Relaxed crystal structures

Ga2Mo3O12 (R-3), relaxed in r2SCAN+U:
{"group": "R-3", "cell": {"a": 9.008, "c": 23.707}, "sites": [["Ga", "6c", 0, 0, 0.1445], ["Ga", "6c", 0, 0, 0.3597], ["Mo", "18f", 0.2809, -0.001, 0.249], ["O", "18f", 0.1273, -0.074, 0.1942], ["O", "18f", 0.183, 0.0125, 0.3116], ["O", "18f", 0.2064, 0.1316, 0.0998], ["O", "18f", -0.0115, -0.1795, 0.4078]]}

Tl2Mo3O12 (R-3), relaxed in r2SCAN+U:
{"group": "R-3", "cell": {"a": 9.536, "c": 25.683}, "sites": [["Tl", "6c", 0, 0, 0.1466], ["Tl", "6c", 0, 0, 0.3587], ["Mo", "18f", 0.2817, -0.0017, 0.2491], ["O", "18f", 0.1308, -0.0811, 0.2004], ["O", "18f", 0.1951, 0.0123, 0.3081], ["O", "18f", 0.2254, 0.1406, 0.1016], ["O", "18f", -0.0233, -0.1978, 0.4092]]}

CuMoO4 (C2/c), relaxed in r2SCAN+U:
{"group": "C2/c", "cell": {"a": 8.29, "b": 6.196, "c": 8.421, "beta": 94.06}, "sites": [["Cu", "4c", 0.25, 0.25, 0], ["Mo", "4e", 0, 0.4574, 0.25], ["O", "8f", 0.0465, 0.2943, 0.0864], ["O", "8f", -0.1703, 0.6197, 0.1941]]}

Cr2Mo3O12 (R-3), relaxed in r2SCAN+U:
{"group": "R-3", "cell": {"a": 9.127, "c": 23.615}, "sites": [["Cr", "6c", 0, 0, 0.1437], ["Cr", "6c", 0, 0, 0.3594], ["Mo", "18f", 0.2807, -0.0013, 0.2493], ["O", "18f", 0.1358, -0.0614, 0.1925], ["O", "18f", 0.1834, 0.0176, 0.3112], ["O", "18f", 0.2013, 0.1392, 0.0975], ["O", "18f", 0.0032, -0.1709, 0.4077]]}

Ga2Mo3O12 (Pbcn), relaxed in r2SCAN+U:
{"group": "Pbcn", "cell": {"a": 12.712, "b": 9.201, "c": 9.274}, "sites": [["Ga", "8d", 0.3801, 0.2495, 0.463], ["Mo", "4c", 0, 0.4771, 0.25], ["Mo", "8d", 0.3542, 0.4011, 0.1221], ["O", "8d", 0.1402, 0.091, 0.0972], ["O", "8d", 0.0581, 0.369, 0.1155], ["O", "8d", 0.2583, 0.3244, 0.0081], ["O", "8d", 0.4022, 0.0894, 0.3263], ["O", "8d", 0.4773, 0.3244, 0.0815], ["O", "8d", 0.3244, 0.3671, 0.3049]]}

Ga2Mo3O12 (P21/c), relaxed in r2SCAN+U:
{"group": "P2_1/c", "cell": {"a": 9.051, "b": 9.27, "c": 15.49, "beta": 125.21}, "sites": [["Ga", "4e", 0.1275, 0.0321, 0.3794], ["Ga", "4e", 0.3696, 0.0307, 0.1173], ["Mo", "4e", 0.035, 0.6173, 0.6423], ["Mo", "4e", 0.2524, 0.1214, 0.6473], ["Mo", "4e", 0.4637, 0.7494, 0.4914], ["O", "4e", 0.0256, 0.704, 0.1775], ["O", "4e", 0.0885, 0.0804, 0.6704], ["O", "4e", 0.0971, 0.0009, 0.2467], ["O", "4e", 0.1688, 0.0717, 0.5172], ["O", "4e", 0.1852, 0.0741, 0.9672], ["O", "4e", 0.1918, 0.6025, 0.6092], ["O", "4e", 0.2662, 0.6468, 0.9352], ["O", "4e", 0.2862, 0.1897, 0.1612], ["O", "4e", 0.3475, 0.1383, 0.4293], ["O", "4e", 0.4533, 0.0245, 0.7371], ["O", "4e", 0.4669, 0.6147, 0.5727], ["O", "4e", 0.472, 0.6745, 0.389]]}

Ga2Mo3O12 (Ia-3d), relaxed in r2SCAN+U:
{"group": "Ia-3d", "cell": {"a": 12.606}, "sites": [["Ga", "16a", 0, 0, 0], ["Mo", "24d", 0.375, 0, 0.25], ["O", "96h", -0.0415, 0.0409, 0.1451]]}

Ga2Mo3O12 (P2/c), relaxed in r2SCAN+U:
{"group": "P2/c", "cell": {"a": 4.588, "b": 5.63, "c": 14.589, "beta": 89.35}, "sites": [["Ga", "4g", 0.0044, 0.1715, 0.0838], ["Mo", "4g", 0.4979, 0.6902, 0.0871], ["Mo", "2f", 0.5, 0.3168, 0.25], ["O", "4g", 0.2465, 0.1371, 0.1927], ["O", "4g", 0.2218, 0.1227, 0.5305], ["O", "4g", 0.2593, 0.0971, 0.8731], ["O", "4g", 0.277, 0.3861, 0.0239], ["O", "4g", 0.2606, 0.3915, 0.3574], ["O", "4g", 0.301, 0.3924, 0.6882]]}
